Relaxed point defects in Zn5Te4Se (P3m1)

Each is one defect in a periodic cell, named by the atoms that it adds and removes. Nearby atoms may have rearranged, and its site needn't be the most stable one. Unless it was free, the lattice is the bulk crystal's, which may come from another functional.

Cu in place of one Zn atom (CuSe8Te32Zn39, atomic moments summing to 0.7 μB), relaxed in r2SCAN+rVV10:
80
Lattice="8.4617 0 0 4.2309 7.328 0 0 0 34.8023" pbc="T T T"
Zn 4.24 0.036 0.004
Zn 8.474 0.032 0.01
Zn 2.133 3.691 0.004
Zn 6.357 3.694 0.005
Te 2.108 3.642 2.627
Te 6.338 3.644 2.628
Te 4.223 7.308 2.632
Te 8.453 7.309 2.628
Zn 4.216 2.411 3.568
Zn 8.446 2.411 3.568
Zn 6.331 6.075 3.568
Zn 10.56 6.074 3.567
Se 4.228 2.464 6.015
Se 8.46 2.465 6.014
Se 6.345 6.128 6.014
Se 10.574 6.128 6.014
Zn 4.241 0.039 6.725
Zn 8.472 0.038 6.723
Zn 6.356 3.703 6.725
Zn 10.587 3.703 6.725
Te 6.323 3.645 9.362
Te 10.554 3.645 9.362
Te 8.438 7.309 9.362
Te 12.669 7.309 9.36
Zn 4.199 2.414 10.302
Zn 8.43 2.414 10.302
Zn 6.313 6.078 10.302
Zn 10.545 6.078 10.302
Se 4.248 2.454 12.747
Se 8.479 2.453 12.747
Se 6.363 6.118 12.747
Se 10.594 6.118 12.747
Zn 0.033 0.026 13.447
Zn 4.264 0.026 13.447
Zn 2.148 3.69 13.447
Zn 6.38 3.69 13.447
Te 2.118 3.636 16.089
Te 6.35 3.635 16.089
Te 4.234 7.299 16.089
Te 8.465 7.3 16.089
Zn 4.227 2.404 17.026
Zn 8.458 2.403 17.026
Zn 6.342 6.067 17.026
Zn 10.574 6.068 17.027
Te 4.236 2.462 19.655
Te 8.468 2.46 19.654
Te 6.35 6.126 19.654
Te 10.581 6.125 19.655
Zn 4.24 0.031 20.59
Zn 8.471 0.031 20.594
Zn 6.359 3.695 20.587
Zn 10.587 3.695 20.59
Te 2.114 3.635 23.213
Te 6.349 3.638 23.208
Te 4.234 7.305 23.21
Te 8.461 7.3 23.214
Zn 4.227 2.407 24.14
Zn 10.574 6.069 24.147
Zn 8.453 2.408 24.167
Zn 6.34 6.064 24.162
Te 8.475 2.385 26.773
Te 4.253 2.471 26.76
Te 6.31 6.145 26.77
Te 10.613 6.14 26.762
Cu 0.016 0.011 27.708
Zn 4.254 0.042 27.699
Zn 6.43 3.715 27.67
Zn 10.593 3.697 27.691
Te 2.113 3.648 30.316
Te 6.357 3.646 30.305
Te 4.234 7.308 30.261
Te 8.461 7.299 30.318
Zn 4.226 2.409 31.226
Zn 8.445 2.378 31.253
Zn 6.3 6.075 31.255
Zn 10.588 6.082 31.259
Te 4.238 2.462 33.859
Te 8.467 2.461 33.877
Te 6.349 6.125 33.878
Te 10.581 6.125 33.879

Cu in place of one Zn atom (CuSe8Te32Zn39, charge -1), relaxed in r2SCAN+rVV10:
80
Lattice="8.4617 0 0 4.2309 7.328 0 0 0 34.8023" pbc="T T T"
Zn 4.241 0.032 0.019
Zn 8.472 0.032 0.019
Zn 6.356 3.696 0.019
Zn 10.587 3.696 0.019
Te 2.109 3.644 2.638
Te 6.341 3.644 2.638
Te 4.225 7.309 2.638
Te 8.456 7.308 2.638
Zn 4.217 2.41 3.589
Zn 8.448 2.41 3.591
Zn 6.332 6.073 3.59
Zn 10.564 6.074 3.59
Se 4.227 2.463 6.02
Se 8.459 2.462 6.022
Se 6.343 6.126 6.02
Se 10.573 6.127 6.02
Zn 4.24 0.038 6.761
Zn 8.471 0.038 6.761
Zn 6.356 3.702 6.762
Zn 10.586 3.702 6.762
Te 6.322 3.638 9.369
Te 10.551 3.64 9.369
Te 8.437 7.3 9.368
Te 12.67 7.305 9.369
Zn 4.194 2.404 10.332
Zn 8.426 2.407 10.342
Zn 6.312 6.068 10.338
Zn 10.546 6.072 10.332
Se 4.252 2.449 12.747
Se 8.489 2.454 12.749
Se 10.59 6.12 12.748
Se 6.362 6.117 12.753
Zn 0.024 0.025 13.528
Zn 4.258 0.027 13.507
Zn 2.172 3.694 13.526
Zn 6.397 3.693 13.528
Te 8.455 0.067 16.12
Te 6.413 3.593 16.118
Te 10.547 3.619 16.113
Te 8.447 7.29 16.116
Zn 4.235 2.448 16.945
Zn 6.269 6.037 16.941
Zn 10.619 6.061 16.945
Cu 8.478 2.427 17.045
Te 8.468 2.449 19.599
Te 4.238 2.468 19.619
Te 6.344 6.113 19.62
Te 10.586 6.107 19.62
Zn 4.241 0.027 20.488
Zn 8.47 0.041 20.524
Zn 6.389 3.673 20.525
Zn 10.558 3.664 20.527
Te 2.118 3.645 23.19
Te 6.348 3.646 23.189
Te 4.232 7.306 23.189
Te 8.463 7.311 23.167
Zn 4.227 2.41 24.092
Zn 8.457 2.411 24.091
Zn 6.344 6.077 24.092
Zn 10.569 6.077 24.092
Te 4.234 2.462 26.753
Te 8.465 2.465 26.752
Te 6.35 6.129 26.752
Te 10.578 6.13 26.753
Zn 4.239 0.034 27.683
Zn 8.47 0.034 27.677
Zn 6.355 3.697 27.678
Zn 10.586 3.698 27.677
Te 2.116 3.647 30.323
Te 6.347 3.647 30.324
Te 4.232 7.311 30.324
Te 8.462 7.311 30.327
Zn 4.224 2.412 31.256
Zn 8.456 2.412 31.256
Zn 6.34 6.076 31.257
Zn 10.572 6.076 31.256
Te 4.234 2.463 33.886
Te 8.465 2.463 33.886
Te 6.35 6.127 33.886
Te 10.58 6.127 33.886

Cu in place of one Zn atom (CuSe8Te32Zn39, charge +1), relaxed in r2SCAN+rVV10:
80
Lattice="8.4617 0 0 4.2309 7.328 0 0 0 34.8023" pbc="T T T"
Zn 4.247 0.033 0.017
Zn 8.477 0.034 0.017
Zn 6.361 3.698 0.017
Zn 10.592 3.698 0.016
Te 6.33 3.644 2.634
Te 10.563 3.648 2.633
Te 8.45 7.307 2.634
Te 12.68 7.31 2.635
Zn 4.198 2.407 3.582
Zn 8.434 2.409 3.584
Zn 6.32 6.071 3.584
Zn 10.553 6.073 3.59
Se 4.223 2.463 6.024
Se 8.454 2.464 6.023
Se 6.336 6.13 6.024
Se 10.571 6.129 6.03
Zn 4.233 0.037 6.73
Zn 8.467 0.042 6.745
Zn 6.352 3.704 6.725
Zn 10.581 3.701 6.728
Te 6.294 3.631 9.358
Te 10.523 3.622 9.362
Te 8.4 7.298 9.365
Te 12.634 7.291 9.373
Zn 4.16 2.394 10.323
Zn 8.38 2.388 10.342
Zn 6.264 6.047 10.347
Zn 10.482 6.042 10.328
Se 4.246 2.458 12.747
Se 10.629 6.142 12.731
Se 8.478 2.437 12.758
Se 6.353 6.127 12.762
Zn 4.283 0.002 13.391
Cu 0.115 0.072 13.395
Zn 6.416 3.708 13.39
Zn 10.584 3.723 13.388
Te 4.24 7.308 15.978
Te 2.107 3.635 16.053
Te 6.35 3.639 16.052
Te 8.457 7.294 16.055
Zn 4.211 2.396 16.978
Zn 8.424 2.356 16.997
Zn 6.279 6.066 16.996
Zn 10.563 6.062 16.982
Te 4.26 2.465 19.607
Te 8.491 2.464 19.62
Te 6.374 6.131 19.619
Te 10.614 6.132 19.604
Zn 4.274 0.039 20.549
Zn 2.16 3.701 20.55
Zn 0.045 0.04 20.562
Zn 6.385 3.701 20.551
Te 6.354 3.649 23.174
Te 2.123 3.65 23.173
Te 4.238 7.313 23.181
Te 8.47 7.314 23.173
Zn 4.224 2.41 24.12
Zn 8.455 2.41 24.122
Zn 6.34 6.073 24.122
Zn 10.57 6.073 24.125
Te 4.245 2.464 26.743
Te 8.476 2.465 26.745
Te 6.36 6.128 26.744
Te 10.591 6.128 26.747
Zn 0.024 0.036 27.694
Zn 4.254 0.035 27.696
Zn 2.14 3.698 27.696
Zn 6.37 3.699 27.695
Te 2.116 3.65 30.318
Te 6.346 3.651 30.317
Te 4.231 7.315 30.317
Te 8.461 7.315 30.318
Zn 4.219 2.413 31.263
Zn 8.45 2.413 31.262
Zn 6.334 6.077 31.262
Zn 10.565 6.077 31.261
Te 4.235 2.462 33.881
Te 8.465 2.462 33.879
Te 6.35 6.126 33.879
Te 10.582 6.126 33.879
